Relaxed structures: GaAs/In0.5625Ga0.4375P on In0.625Al0.375P(001)

Each layer is strained to the substrate's lattice, and an alloy is one quasirandom cell.

Bulk In0.5625Ga0.4375P, strained in its (001) plane (7 Ga, 9 In and 16 P atoms), relaxed in r2SCAN+rVV10:
32
Lattice="8.0992 0 0 0 8.0992 0 0 0 11.2897" pbc="T T T"
Ga 4.092 4.087 0.756
In 8.067 4.082 0.757
In 4.086 8.063 0.764
In 8.059 8.053 0.767
P 2.126 4.158 2.089
P 5.983 4.052 2.202
P 2.024 7.987 2.235
P 6.07 0.004 2.347
Ga 2.044 6.017 3.54
In 2.04 2.076 3.554
Ga 6.054 2.082 3.571
Ga 6.055 6.024 3.555
P 0 5.964 4.827
P 7.989 2.132 4.937
P 4.049 5.979 4.857
P 4.156 2.123 4.967
Ga 4.083 4.088 6.288
Ga 8.063 4.086 6.281
In 4.084 8.065 6.3
In 8.057 8.062 6.296
P 2.025 4.054 7.532
P 6.072 4.159 7.649
P 2.031 0.006 7.735
P 6.059 7.992 7.852
In 2.049 2.09 9.146
In 2.046 6.018 9.141
Ga 6.058 6.019 9.144
In 6.055 2.081 9.151
P 7.992 6.057 10.493
P 0.004 2.026 10.613
P 4.162 5.963 10.584
P 4.051 2.136 10.705

A superlattice of the two layers (24 As, 35 Ga, 13 In and 24 P atoms), relaxed in r2SCAN:
96
Lattice="8.0992 0 0 0 8.0992 0 0 0 33.6781" pbc="T T T"
Ga 8.082 8.085 0.65
Ga 4.065 4.064 0.697
Ga 8.081 4.064 0.676
Ga 4.066 8.084 0.697
As 2.014 0 2.053
As 2.019 4.049 2.063
As 6.079 4.068 2.099
As 6.085 8.079 2.089
Ga 2.02 2.024 3.458
Ga 6.079 2.023 3.464
Ga 2.02 6.075 3.457
Ga 6.079 6.075 3.501
As 0.002 2.024 4.865
As 4.048 2.022 4.858
As 0.01 6.075 4.877
As 4.04 6.076 4.87
Ga 0.003 0.002 6.266
Ga 4.046 0.002 6.264
Ga 0.003 4.047 6.265
Ga 4.046 4.047 6.264
As 2.024 0.001 7.665
As 6.075 -0.001 7.659
As 2.023 4.047 7.666
As 6.076 4.049 7.661
Ga 2.022 2.023 9.061
Ga 6.077 2.023 9.059
Ga 2.022 6.075 9.063
Ga 6.077 6.075 9.061
As 4.048 2.024 10.448
As 0.002 2.018 10.465
As 0 6.08 10.47
As 4.049 6.073 10.453
Ga 4.048 0.003 11.844
Ga 4.048 4.045 11.845
Ga 0.002 0.003 11.884
Ga 0.002 4.045 11.857
As 6.069 4.039 13.239
As 2.05 0.002 13.271
As 6.05 0.009 13.26
As 2.03 4.045 13.25
Ga 6.053 6.064 14.625
Ga 2.049 2.033 14.67
Ga 6.052 2.034 14.669
Ga 2.05 6.063 14.658
As 0 2.004 16.01
As 8.084 6.092 15.97
As 4.05 2.105 16.11
As 4.071 5.996 16.071
Ga 4.068 4.07 17.588
In 8.08 4.067 17.569
In 4.067 8.082 17.637
In 8.076 8.078 17.64
P 2.117 4.136 18.942
P 5.983 4.049 19.016
P 2.023 8.003 19.122
P 6.07 0.006 19.195
In 2.037 2.08 20.44
Ga 6.053 2.086 20.415
Ga 2.042 6.009 20.393
Ga 6.056 6.019 20.396
P 4.052 5.975 21.706
P 8.095 5.962 21.68
P 4.165 2.126 21.828
P 7.979 2.134 21.8
Ga 4.086 4.09 23.146
Ga 8.06 4.088 23.139
In 4.086 8.062 23.158
In 8.054 8.061 23.157
P 2.025 4.057 24.386
P 6.072 4.161 24.508
P 2.031 0.009 24.598
P 6.059 7.992 24.719
In 2.049 2.099 26.009
In 6.058 2.088 26.014
In 2.046 6.015 26.004
Ga 6.061 6.013 26.007
P 4.165 5.952 27.444
P 7.992 6.04 27.358
P 0.005 2.044 27.483
P 4.054 2.151 27.571
Ga 4.096 4.094 28.936
In 8.064 4.086 28.947
In 4.092 8.062 28.887
In 8.055 8.052 28.895
P 2.131 4.172 30.281
P 2.027 7.976 30.339
P 5.979 4.055 30.41
P 6.069 0 30.469
In 2.046 2.038 31.671
Ga 6.05 2.039 31.735
Ga 2.05 6.059 31.712
Ga 6.053 6.064 31.733
P 0.004 6.056 33.009
P 4.132 2.024 33.122
P 8.014 2.042 33.073
P 4.048 6.075 33.056
